Relaxed structures from a DFT study of As in place of N at the 180° domain wall on (21-30) in wurtzite GaN

They can include metastable forms and reference structures, such as a clean host or a free molecule. Learned potentials proposed many of the starting structures, and made any amorphous part.

The defect with the wall at one place (AsGa108N107), relaxed in r2SCAN+rVV10:
216
Lattice="10.3488 0 0 0 8.4054 0 -0.0001 2.9988 28.1843" pbc="T T T"
N 2.783 0.244 0.405
N 7.954 0.248 0.405
Ga 4.757 0.262 0.411
Ga 9.928 0.264 0.419
N 0.198 2.027 0.774
Ga 2.173 2.01 0.765
N 5.366 2.031 0.757
Ga 7.342 2.016 0.76
N 2.776 5.66 1.454
Ga 4.756 5.665 1.464
N 7.947 5.663 1.456
Ga 9.926 5.668 1.474
Ga 2.146 7.444 1.759
Ga 7.319 7.447 1.76
N 0.208 7.454 1.775
N 5.382 7.454 1.771
N 2.793 2.654 2.47
Ga 4.732 2.652 2.461
N 7.965 2.655 2.467
Ga 9.905 2.652 2.469
N 0.204 4.444 2.814
Ga 2.146 4.45 2.802
N 5.378 4.444 2.81
Ga 7.32 4.451 2.803
N 2.785 8.056 3.496
Ga 4.731 8.059 3.502
N 7.96 8.057 3.496
Ga 9.906 8.06 3.505
N 0.199 1.45 3.849
Ga 2.146 1.446 3.847
N 5.373 1.45 3.846
Ga 7.32 1.447 3.847
N 2.786 5.051 4.535
Ga 4.732 5.051 4.54
N 7.96 5.052 4.536
Ga 9.906 5.051 4.541
N 0.199 6.85 4.877
Ga 2.148 6.851 4.875
N 5.373 6.85 4.877
Ga 7.322 6.852 4.876
Ga 4.735 2.05 5.576
N 2.787 2.051 5.575
N 7.96 2.052 5.576
Ga 9.909 2.05 5.576
N 0.199 3.85 5.916
Ga 2.145 3.851 5.912
N 5.373 3.85 5.917
Ga 7.319 3.852 5.913
N 2.786 7.45 6.606
Ga 4.733 7.454 6.606
N 7.96 7.451 6.607
Ga 9.908 7.454 6.605
Ga 2.144 0.842 6.947
Ga 7.318 0.843 6.949
N 0.199 0.845 6.951
N 5.373 0.845 6.955
N 2.792 4.458 7.64
N 7.966 4.458 7.643
Ga 9.907 4.452 7.648
Ga 4.734 4.451 7.651
N 0.203 6.246 7.983
Ga 2.144 6.248 7.991
N 5.378 6.247 7.987
Ga 7.319 6.25 7.994
N 2.798 1.448 8.676
N 7.969 1.449 8.68
Ga 4.734 1.456 8.691
Ga 9.907 1.457 8.683
N 0.191 3.239 8.991
Ga 2.169 3.235 8.984
N 5.362 3.24 8.999
Ga 7.341 3.237 8.989
N 2.781 6.866 9.694
Ga 4.757 6.885 9.694
N 7.952 6.87 9.698
Ga 9.928 6.886 9.689
Ga 2.172 8.637 10.03
Ga 7.342 8.64 10.038
N 0.198 8.653 10.026
N 5.367 8.654 10.045
N 2.234 3.848 10.825
Ga 0.258 3.865 10.824
Ga 5.433 3.865 10.837
N 7.406 3.85 10.829
Ga 2.847 5.615 11.177
N 4.822 5.634 11.178
Ga 8.02 5.617 11.181
N 9.995 5.632 11.167
Ga 0.257 9.273 11.857
N 2.239 9.264 11.866
Ga 5.434 9.268 11.885
N 7.41 9.267 11.875
Ga 2.869 2.642 12.178
Ga 8.041 2.644 12.183
N 4.806 2.651 12.197
N 9.98 2.653 12.18
Ga 0.283 6.25 12.867
N 2.225 6.254 12.884
Ga 5.458 6.251 12.883
N 7.398 6.253 12.891
N 4.812 8.044 13.229
N 9.978 8.042 13.179
Ga 2.872 8.05 13.209
Ga 8.038 8.051 13.219
Ga 0.283 3.263 13.908
N 2.231 3.251 13.918
Ga 5.457 3.254 13.93
N 7.403 3.255 13.923
Ga 2.867 5.048 14.269
N 4.816 5.052 14.273
Ga 8.046 5.051 14.277
N 9.993 5.057 14.261
Ga 0.282 8.658 14.882
N 2.228 8.65 14.941
N 7.403 8.65 14.956
Ga 5.462 8.65 14.959
Ga 2.871 2.041 15.296
N 4.819 2.042 15.308
Ga 8.037 2.045 15.301
N 9.987 2.036 15.259
Ga 5.467 5.648 16.002
Ga 0.273 5.664 15.999
N 2.222 5.65 16.001
N 7.415 5.651 16.014
Ga 2.883 7.446 16.314
N 4.814 7.443 16.328
N 9.985 7.482 16.256
Ga 8.031 7.461 16.358
Ga 0.277 2.648 16.974
N 2.226 2.639 17.028
Ga 5.465 2.642 17.042
N 7.407 2.638 17.041
N 9.984 4.409 17.334
Ga 2.883 4.435 17.361
N 4.815 4.44 17.37
Ga 8.031 4.443 17.407
Ga 0.379 8.211 17.88
N 2.304 8.076 18.05
Ga 5.371 8.066 18.073
N 7.302 8.073 18.056
Ga 8.034 9.836 18.433
Ga 2.88 9.881 18.442
N 9.991 9.918 18.4
N 4.814 9.881 18.45
Ga 0.375 4.762 19.088
N 2.302 4.977 19.127
Ga 5.371 5.006 19.135
N 7.304 4.98 19.131
Ga 2.811 6.84 19.491
N 4.785 6.844 19.492
Ga 7.703 6.839 19.492
As 9.965 6.843 19.499
Ga 0.269 10.362 20.203
N 2.219 10.419 20.189
Ga 5.472 10.437 20.19
N 7.419 10.421 20.185
Ga 8.039 3.831 20.522
N 9.991 3.745 20.56
Ga 2.878 3.808 20.558
N 4.813 3.82 20.558
N 2.305 7.449 21.291
Ga 5.371 7.447 21.266
N 7.302 7.451 21.284
Ga 0.381 7.509 21.512
Ga 8.031 9.227 21.593
Ga 2.885 9.267 21.601
N 4.816 9.27 21.593
N 9.984 9.273 21.676
Ga 0.272 4.435 22.276
N 2.222 4.433 22.276
Ga 5.468 4.433 22.279
N 7.417 4.439 22.265
Ga 8.033 6.247 22.626
Ga 2.884 6.216 22.663
N 4.815 6.219 22.652
N 9.987 6.22 22.732
N 2.229 9.853 23.337
Ga 5.46 9.85 23.331
N 7.406 9.851 23.329
Ga 0.278 9.888 23.383
Ga 2.873 3.247 23.672
N 4.82 3.246 23.671
Ga 8.047 3.248 23.663
N 9.99 3.271 23.697
Ga 0.279 6.837 24.438
N 2.228 6.839 24.382
Ga 5.462 6.844 24.37
N 7.407 6.842 24.369
Ga 2.873 8.64 24.709
N 4.819 8.643 24.71
Ga 8.046 8.643 24.709
N 9.994 8.648 24.738
Ga 5.457 3.846 25.408
Ga 0.282 3.857 25.428
N 2.226 3.854 25.403
N 7.398 3.852 25.396
Ga 2.876 5.642 25.769
N 4.815 5.64 25.753
Ga 8.042 5.643 25.761
N 9.98 5.636 25.801
N 2.222 9.246 26.443
N 7.395 9.249 26.442
Ga 0.284 9.259 26.471
Ga 5.457 9.255 26.45
Ga 2.85 11.035 26.748
Ga 8.023 11.038 26.747
N 4.828 11.04 26.757
N 10.003 11.042 26.769
Ga 0.259 6.283 27.49
N 2.237 6.263 27.47
Ga 5.434 6.282 27.46
N 7.407 6.267 27.463
Ga 2.849 8.034 27.803
Ga 8.021 8.036 27.803
N 4.822 8.052 27.807
N 9.996 8.053 27.822

The defect with the wall at one place (AsGa108N107), relaxed in r2SCAN+rVV10:
216
Lattice="10.3488 0 0 0 8.4054 0 -0.0001 2.9988 28.1843" pbc="T T T"
N 2.782 0.249 0.379
N 7.955 0.246 0.375
Ga 4.755 0.263 0.387
Ga 9.931 0.264 0.374
N 0.193 2.03 0.717
Ga 2.168 2.016 0.731
N 5.367 2.033 0.728
Ga 7.341 2.013 0.727
N 2.779 5.665 1.425
Ga 4.755 5.667 1.435
N 7.95 5.662 1.416
Ga 9.931 5.672 1.407
Ga 2.148 7.448 1.733
Ga 7.32 7.446 1.728
N 0.209 7.457 1.73
N 5.383 7.455 1.746
Ga 4.731 2.65 2.433
Ga 9.906 2.649 2.418
N 2.791 2.652 2.441
N 7.964 2.652 2.434
N 0.211 4.44 2.729
Ga 2.151 4.449 2.769
N 5.377 4.443 2.779
Ga 7.317 4.449 2.759
N 2.787 8.058 3.473
Ga 4.732 8.058 3.48
N 7.959 8.055 3.468
Ga 9.906 8.067 3.458
Ga 2.143 1.449 3.827
Ga 7.322 1.446 3.819
N 0.197 1.455 3.812
N 5.373 1.45 3.823
Ga 9.908 5.056 4.433
N 2.787 5.048 4.506
Ga 4.728 5.049 4.509
N 7.962 5.049 4.491
N 0.203 6.839 4.809
Ga 7.319 6.845 4.846
Ga 2.153 6.849 4.851
N 5.371 6.846 4.858
Ga 9.917 2.062 5.549
N 2.775 2.049 5.564
Ga 4.723 2.046 5.552
N 7.968 2.049 5.551
N 0.205 3.88 5.807
N 5.377 3.841 5.877
Ga 7.307 3.844 5.864
Ga 2.159 3.859 5.908
Ga 9.913 7.451 6.524
N 2.783 7.442 6.591
Ga 4.725 7.446 6.592
N 7.964 7.443 6.578
N 0.207 0.807 6.884
N 5.375 0.838 6.92
Ga 7.307 0.833 6.911
Ga 2.16 0.841 6.957
Ga 9.811 4.609 7.431
N 2.889 4.471 7.606
Ga 4.821 4.464 7.623
N 7.887 4.474 7.6
N 0.2 6.316 7.95
Ga 2.157 6.234 7.983
N 5.377 6.279 8
Ga 7.31 6.279 7.992
Ga 9.816 1.16 8.638
N 2.887 1.379 8.681
Ga 4.82 1.404 8.685
N 7.889 1.375 8.677
As 0.227 3.241 9.049
Ga 2.489 3.237 9.042
N 5.406 3.242 9.042
Ga 7.38 3.238 9.041
N 2.772 6.819 9.734
Ga 4.719 6.836 9.74
N 7.971 6.818 9.739
Ga 9.921 6.761 9.753
N 0.2 8.549 10.11
Ga 2.152 8.634 10.072
N 5.377 8.624 10.108
Ga 7.312 8.612 10.108
N 2.889 3.849 10.834
Ga 4.82 3.845 10.816
N 7.886 3.848 10.841
Ga 9.81 3.907 11.062
Ga 2.16 5.625 11.143
N 5.375 5.668 11.142
N 0.206 5.671 11.226
Ga 7.306 5.665 11.151
N 2.773 9.242 11.814
Ga 4.723 9.236 11.828
N 7.968 9.237 11.826
Ga 9.918 9.239 11.826
Ga 2.157 2.646 12.176
N 5.376 2.617 12.202
Ga 7.307 2.614 12.213
N 0.204 2.618 12.282
N 2.784 6.249 12.878
Ga 4.73 6.249 12.88
N 7.961 6.252 12.886
Ga 9.912 6.286 12.932
N 5.37 8.05 13.221
N 0.201 8.075 13.247
Ga 2.143 8.052 13.213
Ga 7.317 8.051 13.222
N 2.784 3.241 13.919
Ga 4.728 3.243 13.92
N 7.962 3.238 13.932
Ga 9.911 3.236 13.988
N 0.196 5.046 14.288
Ga 2.144 5.041 14.258
N 5.371 5.041 14.26
Ga 7.317 5.038 14.259
N 2.791 8.657 14.946
Ga 4.733 8.65 14.957
N 7.964 8.658 14.953
Ga 9.907 8.661 14.978
Ga 2.148 2.042 15.311
N 5.375 2.039 15.303
Ga 7.314 2.04 15.319
N 0.21 2.035 15.351
N 2.795 5.647 15.992
N 7.968 5.645 15.993
Ga 4.732 5.654 16
Ga 9.906 5.658 16.021
N 0.186 7.441 16.319
Ga 2.166 7.437 16.297
N 5.362 7.439 16.307
Ga 7.34 7.434 16.298
N 2.783 2.666 17.013
Ga 4.755 2.681 17.01
N 7.953 2.662 17.02
Ga 9.93 2.682 17.04
Ga 2.169 4.435 17.353
Ga 7.341 4.433 17.353
N 0.193 4.451 17.372
N 5.367 4.45 17.357
N 7.406 8.047 18.139
N 2.235 8.051 18.139
Ga 5.432 8.064 18.145
Ga 0.261 8.066 18.153
Ga 2.847 9.819 18.494
N 4.823 9.834 18.491
Ga 8.016 9.813 18.5
N 9.991 9.83 18.508
Ga 0.263 5.065 19.208
N 2.241 5.06 19.19
Ga 5.433 5.063 19.198
N 7.412 5.058 19.189
Ga 2.87 6.845 19.494
Ga 8.043 6.842 19.494
N 4.807 6.851 19.505
N 9.981 6.852 19.509
Ga 0.283 10.455 20.203
N 2.224 10.458 20.202
Ga 5.456 10.455 20.195
N 7.396 10.457 20.204
Ga 2.869 3.848 20.537
N 4.81 3.841 20.544
Ga 8.042 3.847 20.536
N 9.984 3.841 20.548
Ga 0.283 7.457 21.239
N 2.229 7.455 21.231
Ga 5.457 7.457 21.236
N 7.403 7.454 21.23
Ga 8.042 9.249 21.582
Ga 2.868 9.25 21.581
N 4.815 9.253 21.58
N 9.989 9.253 21.584
Ga 0.282 4.449 22.276
N 2.228 4.449 22.27
Ga 5.456 4.448 22.274
N 7.402 4.449 22.269
Ga 2.866 6.25 22.61
N 4.815 6.248 22.611
Ga 8.04 6.249 22.61
N 9.989 6.247 22.612
Ga 0.279 9.853 23.311
N 2.228 9.855 23.31
Ga 5.453 9.853 23.311
N 7.401 9.854 23.309
Ga 2.869 3.249 23.648
Ga 8.043 3.248 23.646
N 4.815 3.248 23.651
N 9.989 3.248 23.651
N 2.228 6.849 24.342
N 7.402 6.848 24.341
Ga 0.281 6.852 24.34
Ga 5.455 6.852 24.341
Ga 2.87 8.646 24.683
N 4.815 8.648 24.689
Ga 8.044 8.645 24.681
N 9.989 8.647 24.685
Ga 0.281 3.849 25.383
Ga 5.454 3.849 25.386
N 2.223 3.856 25.377
N 7.396 3.855 25.375
Ga 2.87 5.647 25.728
N 4.81 5.644 25.721
Ga 8.044 5.645 25.726
N 9.985 5.643 25.718
Ga 0.281 9.26 26.418
N 2.219 9.252 26.415
Ga 5.454 9.259 26.425
N 7.391 9.251 26.41
Ga 2.847 11.04 26.723
N 4.826 11.043 26.733
Ga 8.019 11.038 26.718
N 9.998 11.041 26.725
Ga 0.261 6.283 27.424
N 2.236 6.268 27.432
Ga 5.432 6.283 27.429
N 7.407 6.264 27.429
Ga 2.846 8.038 27.773
Ga 8.016 8.034 27.764
N 4.821 8.052 27.779
N 9.99 8.051 27.761

The defect with the wall at one place (AsGa108N107), relaxed in r2SCAN+rVV10:
216
Lattice="10.3488 0 0 0 8.4054 0 -0.0001 2.9988 28.1843" pbc="T T T"
N 2.782 0.249 0.391
N 7.955 0.249 0.391
Ga 4.756 0.264 0.398
Ga 9.929 0.265 0.398
N 0.194 2.033 0.74
Ga 2.169 2.016 0.743
N 5.367 2.034 0.741
Ga 7.342 2.017 0.743
N 2.777 5.662 1.438
Ga 4.755 5.665 1.449
N 7.95 5.662 1.438
Ga 9.929 5.666 1.448
Ga 2.147 7.446 1.742
Ga 7.32 7.446 1.742
N 0.209 7.454 1.75
N 5.383 7.454 1.755
N 2.792 2.656 2.45
Ga 4.732 2.653 2.444
Ga 9.906 2.654 2.441
N 7.965 2.656 2.45
N 0.205 4.444 2.791
N 5.379 4.445 2.796
Ga 2.147 4.45 2.785
Ga 7.321 4.451 2.786
N 2.787 8.057 3.477
Ga 4.732 8.06 3.485
N 7.96 8.058 3.478
Ga 9.906 8.061 3.477
Ga 2.147 1.447 3.828
Ga 7.321 1.448 3.83
N 0.2 1.451 3.823
N 5.374 1.451 3.83
N 2.787 5.051 4.519
Ga 4.733 5.05 4.526
N 7.96 5.052 4.52
Ga 9.907 5.051 4.519
N 0.201 6.851 4.845
Ga 2.149 6.852 4.855
N 5.373 6.851 4.86
Ga 7.322 6.853 4.857
Ga 4.737 2.049 5.562
N 2.788 2.05 5.557
N 7.96 2.051 5.56
Ga 9.91 2.05 5.552
N 0.2 3.848 5.893
Ga 2.147 3.849 5.896
N 5.373 3.85 5.904
Ga 7.319 3.851 5.899
N 2.787 7.452 6.586
Ga 4.733 7.456 6.588
N 7.96 7.454 6.588
Ga 9.907 7.459 6.566
N 0.199 0.847 6.929
Ga 2.146 0.843 6.932
N 5.373 0.846 6.946
Ga 7.319 0.845 6.937
Ga 4.735 4.446 7.641
Ga 9.908 4.447 7.625
N 2.792 4.451 7.628
N 7.966 4.458 7.628
N 0.206 6.243 7.926
Ga 2.146 6.245 7.966
N 5.375 6.245 7.965
Ga 7.313 6.249 7.97
N 2.798 1.447 8.665
N 7.97 1.449 8.67
Ga 4.737 1.458 8.685
Ga 9.908 1.461 8.664
N 0.186 3.243 8.981
Ga 2.161 3.233 8.976
N 5.372 3.241 8.993
Ga 7.353 3.24 8.984
Ga 9.903 6.89 9.604
N 2.786 6.857 9.669
Ga 4.763 6.885 9.673
N 7.935 6.873 9.675
N 0.203 8.636 9.989
Ga 2.178 8.624 10.013
Ga 7.339 8.643 10.032
N 5.363 8.654 10.042
N 2.222 3.841 10.823
Ga 0.248 3.873 10.825
Ga 5.452 3.861 10.832
N 7.424 3.852 10.831
Ga 2.871 5.599 11.144
N 4.825 5.625 11.15
N 10.002 5.665 11.075
Ga 8.017 5.634 11.179
Ga 0.242 9.264 11.811
N 2.228 9.247 11.855
Ga 5.443 9.26 11.887
N 7.412 9.254 11.876
N 9.968 2.612 12.137
Ga 2.881 2.62 12.15
N 4.804 2.641 12.173
Ga 8.027 2.639 12.2
Ga 0.387 6.414 12.667
N 2.302 6.275 12.852
Ga 5.374 6.268 12.87
N 7.3 6.277 12.855
Ga 8.033 8.035 13.231
Ga 2.877 8.078 13.238
N 9.983 8.106 13.204
N 4.806 8.073 13.258
Ga 0.377 2.968 13.893
N 2.302 3.175 13.925
Ga 5.369 3.21 13.942
N 7.3 3.182 13.932
Ga 2.81 5.035 14.294
N 4.784 5.046 14.293
Ga 7.703 5.037 14.293
As 9.965 5.05 14.293
Ga 0.269 8.56 15.006
N 2.217 8.615 14.989
Ga 5.472 8.635 14.996
N 7.417 8.619 14.986
Ga 8.035 2.03 15.32
N 9.989 1.943 15.357
Ga 2.874 2.005 15.357
N 4.811 2.018 15.359
N 2.303 5.647 16.091
Ga 5.37 5.646 16.067
N 7.3 5.65 16.084
Ga 0.379 5.705 16.309
Ga 8.03 7.426 16.394
Ga 2.882 7.465 16.401
N 4.814 7.467 16.394
N 9.983 7.471 16.475
Ga 0.27 2.634 17.076
N 2.221 2.63 17.077
Ga 5.466 2.632 17.08
N 7.416 2.637 17.066
Ga 8.032 4.446 17.426
Ga 2.882 4.414 17.463
N 4.813 4.418 17.453
N 9.985 4.418 17.531
Ga 5.46 8.049 18.13
N 7.404 8.049 18.128
N 2.228 8.052 18.135
Ga 0.278 8.086 18.179
Ga 2.869 9.85 18.477
N 4.818 9.848 18.473
Ga 8.043 9.851 18.468
N 9.988 9.873 18.497
Ga 0.278 5.035 19.238
N 2.227 5.041 19.181
Ga 5.461 5.042 19.172
N 7.406 5.044 19.169
Ga 2.869 6.844 19.515
N 4.817 6.843 19.509
Ga 8.042 6.846 19.513
N 9.992 6.848 19.535
Ga 5.455 10.449 20.205
Ga 0.281 10.46 20.224
N 2.231 10.453 20.209
N 7.403 10.451 20.202
Ga 2.873 3.844 20.564
N 4.819 3.843 20.556
Ga 8.039 3.844 20.556
N 9.984 3.84 20.601
N 2.23 7.449 21.246
Ga 5.455 7.447 21.241
N 7.403 7.449 21.244
Ga 0.281 7.451 21.262
Ga 2.869 9.248 21.591
N 4.817 9.247 21.588
Ga 8.042 9.249 21.587
N 9.991 9.25 21.599
Ga 0.282 4.448 22.313
N 2.23 4.449 22.29
Ga 5.455 4.446 22.285
N 7.401 4.449 22.285
Ga 2.87 6.248 22.63
N 4.817 6.247 22.626
Ga 8.042 6.248 22.628
N 9.99 6.248 22.64
Ga 5.454 9.85 23.321
Ga 0.279 9.851 23.33
N 2.229 9.851 23.322
N 7.403 9.851 23.32
Ga 2.872 3.245 23.665
N 4.817 3.245 23.665
Ga 8.043 3.246 23.662
N 9.989 3.243 23.681
N 2.229 6.848 24.359
N 7.403 6.848 24.357
Ga 0.281 6.853 24.364
Ga 5.456 6.851 24.355
Ga 2.871 8.645 24.698
N 4.817 8.647 24.703
Ga 8.045 8.645 24.697
N 9.99 8.648 24.709
Ga 0.282 3.848 25.408
Ga 5.456 3.847 25.399
N 2.224 3.854 25.392
N 7.397 3.854 25.39
Ga 2.871 5.645 25.743
N 4.812 5.643 25.735
Ga 8.045 5.645 25.743
N 9.985 5.643 25.74
Ga 0.282 9.259 26.444
N 2.22 9.25 26.43
Ga 5.456 9.258 26.44
N 7.394 9.25 26.429
Ga 2.848 11.038 26.737
N 4.827 11.042 26.746
Ga 8.021 11.039 26.736
N 10 11.041 26.751
Ga 0.26 6.284 27.445
N 2.235 6.266 27.445
Ga 5.434 6.283 27.442
N 7.408 6.266 27.445
Ga 2.847 8.035 27.787
Ga 8.02 8.035 27.786
N 4.821 8.051 27.793
N 9.995 8.05 27.794

The defect with the wall at one place (AsGa108N107), relaxed in r2SCAN+rVV10:
216
Lattice="10.3488 0 0 0 8.4054 0 -0.0001 2.9988 28.1843" pbc="T T T"
N 2.783 0.249 0.39
N 7.955 0.25 0.393
Ga 4.757 0.264 0.397
Ga 9.93 0.265 0.399
N 0.194 2.034 0.739
Ga 2.17 2.017 0.741
N 5.368 2.034 0.739
Ga 7.343 2.018 0.743
N 2.778 5.662 1.437
Ga 4.757 5.666 1.448
N 7.951 5.663 1.44
Ga 9.93 5.667 1.448
Ga 2.148 7.447 1.74
Ga 7.321 7.447 1.744
N 0.21 7.454 1.75
N 5.384 7.454 1.753
N 2.793 2.657 2.446
Ga 4.734 2.654 2.442
N 7.967 2.658 2.45
Ga 9.907 2.655 2.439
N 0.207 4.445 2.792
N 5.381 4.445 2.795
Ga 2.149 4.451 2.784
Ga 7.323 4.452 2.788
N 2.789 8.058 3.474
Ga 4.734 8.059 3.484
N 7.962 8.058 3.48
Ga 9.908 8.061 3.478
Ga 2.149 1.448 3.824
Ga 7.323 1.449 3.829
N 0.202 1.451 3.82
N 5.376 1.451 3.826
N 2.79 5.051 4.517
Ga 4.736 5.051 4.524
N 7.963 5.052 4.524
Ga 9.91 5.053 4.521
N 0.203 6.853 4.846
Ga 2.152 6.853 4.851
N 5.377 6.852 4.858
Ga 7.325 6.854 4.862
Ga 9.912 2.051 5.547
Ga 4.739 2.049 5.556
N 2.792 2.05 5.55
N 7.964 2.052 5.557
N 0.204 3.846 5.894
Ga 2.152 3.848 5.896
N 5.377 3.848 5.901
Ga 7.325 3.851 5.905
N 2.793 7.454 6.581
Ga 4.741 7.453 6.59
N 7.964 7.457 6.596
Ga 9.913 7.46 6.572
Ga 2.151 0.846 6.926
N 5.378 0.847 6.938
N 0.204 0.852 6.925
Ga 7.324 0.852 6.939
N 2.791 4.444 7.628
Ga 4.739 4.448 7.63
N 7.966 4.448 7.637
Ga 9.913 4.448 7.62
N 0.204 6.247 7.93
Ga 2.149 6.244 7.949
N 5.383 6.246 7.967
Ga 7.325 6.246 7.972
Ga 4.743 1.446 8.674
N 2.8 1.452 8.655
N 7.971 1.458 8.672
Ga 9.912 1.457 8.658
N 0.201 3.249 9.012
Ga 2.141 3.238 9.008
N 5.391 3.241 9.009
Ga 7.333 3.253 9.033
N 7.968 6.845 9.715
N 2.816 6.851 9.669
Ga 4.746 6.862 9.697
Ga 9.909 6.857 9.65
N 0.202 8.628 9.976
Ga 2.181 8.627 9.995
N 5.372 8.642 10.028
Ga 7.353 8.641 10.023
N 2.787 3.836 10.711
Ga 4.76 3.866 10.713
N 7.956 3.885 10.748
Ga 9.936 3.905 10.731
Ga 2.235 5.619 11.02
N 0.263 5.674 10.964
N 5.329 5.645 11.064
Ga 7.308 5.647 11.088
N 2.221 9.232 11.843
Ga 0.24 9.264 11.794
N 7.412 9.248 11.868
Ga 5.447 9.257 11.873
Ga 2.866 2.583 12.189
N 4.822 2.618 12.196
Ga 8.007 2.621 12.232
N 9.986 2.594 12.159
Ga 0.36 6.427 12.723
N 2.327 6.265 12.86
Ga 5.321 6.272 12.908
N 7.279 6.296 12.913
Ga 8.028 8.03 13.232
Ga 2.872 8.066 13.23
N 9.975 8.119 13.204
N 4.794 8.084 13.255
Ga 0.376 2.962 13.888
N 2.294 3.173 13.93
Ga 5.369 3.205 13.937
N 7.295 3.187 13.939
Ga 2.806 5.032 14.287
N 4.772 5.032 14.302
Ga 7.689 5.044 14.299
As 9.945 5.031 14.295
Ga 0.265 8.568 15.01
N 2.212 8.615 14.984
Ga 5.469 8.639 14.994
N 7.414 8.626 14.989
Ga 8.034 2.031 15.328
N 9.986 1.948 15.363
Ga 2.874 2 15.362
N 4.808 2.019 15.363
N 2.297 5.644 16.088
Ga 5.365 5.645 16.073
N 7.295 5.651 16.093
Ga 0.375 5.708 16.305
Ga 8.023 7.429 16.394
Ga 2.877 7.463 16.397
N 4.809 7.467 16.392
N 9.978 7.471 16.473
Ga 0.268 2.635 17.079
N 2.218 2.63 17.078
Ga 5.463 2.632 17.082
N 7.412 2.64 17.07
Ga 8.028 4.448 17.43
Ga 2.877 4.415 17.462
N 4.808 4.417 17.456
N 9.983 4.421 17.528
Ga 5.456 8.049 18.128
N 2.225 8.051 18.133
N 7.401 8.05 18.129
Ga 0.275 8.086 18.178
Ga 2.866 9.849 18.478
N 4.816 9.848 18.474
Ga 8.04 9.852 18.471
N 9.985 9.874 18.499
Ga 0.275 5.036 19.237
N 2.224 5.041 19.181
Ga 5.458 5.042 19.174
N 7.403 5.044 19.173
Ga 2.866 6.844 19.514
N 4.814 6.843 19.508
Ga 8.039 6.847 19.514
N 9.989 6.849 19.535
Ga 5.453 10.449 20.206
Ga 0.278 10.461 20.225
N 2.228 10.453 20.209
N 7.4 10.451 20.204
Ga 2.87 3.844 20.564
N 4.816 3.843 20.557
Ga 8.037 3.845 20.558
N 9.982 3.841 20.6
N 2.228 7.449 21.245
Ga 5.453 7.448 21.241
N 7.401 7.45 21.245
Ga 0.279 7.452 21.261
Ga 2.867 9.249 21.591
N 4.815 9.247 21.589
Ga 8.04 9.25 21.588
N 9.989 9.25 21.6
Ga 0.28 4.448 22.312
N 2.228 4.449 22.29
Ga 5.454 4.446 22.286
N 7.399 4.449 22.287
Ga 2.868 6.249 22.629
N 4.815 6.247 22.626
Ga 8.04 6.248 22.629
N 9.988 6.249 22.64
Ga 5.453 9.85 23.321
Ga 0.278 9.852 23.33
N 2.227 9.852 23.322
N 7.402 9.852 23.321
Ga 2.87 3.245 23.665
N 4.815 3.245 23.666
Ga 8.042 3.246 23.664
N 9.988 3.244 23.681
N 2.228 6.849 24.358
N 7.401 6.848 24.358
Ga 0.28 6.853 24.363
Ga 5.455 6.851 24.354
Ga 2.87 8.645 24.698
N 4.816 8.647 24.703
Ga 8.044 8.646 24.698
N 9.989 8.648 24.709
Ga 0.281 3.848 25.408
Ga 5.455 3.848 25.399
N 2.223 3.855 25.392
N 7.396 3.855 25.392
Ga 2.87 5.646 25.742
N 4.811 5.643 25.734
Ga 8.044 5.646 25.743
N 9.984 5.643 25.74
Ga 0.281 9.259 26.444
N 2.219 9.251 26.429
Ga 5.456 9.258 26.44
N 7.393 9.251 26.43
Ga 2.848 11.039 26.736
N 4.826 11.042 26.746
Ga 8.021 11.039 26.737
N 9.999 11.042 26.751
Ga 0.259 6.285 27.444
N 2.235 6.267 27.444
Ga 5.434 6.283 27.441
N 7.409 6.267 27.445
Ga 2.847 8.036 27.786
Ga 8.02 8.036 27.787
N 4.821 8.051 27.793
N 9.995 8.051 27.794
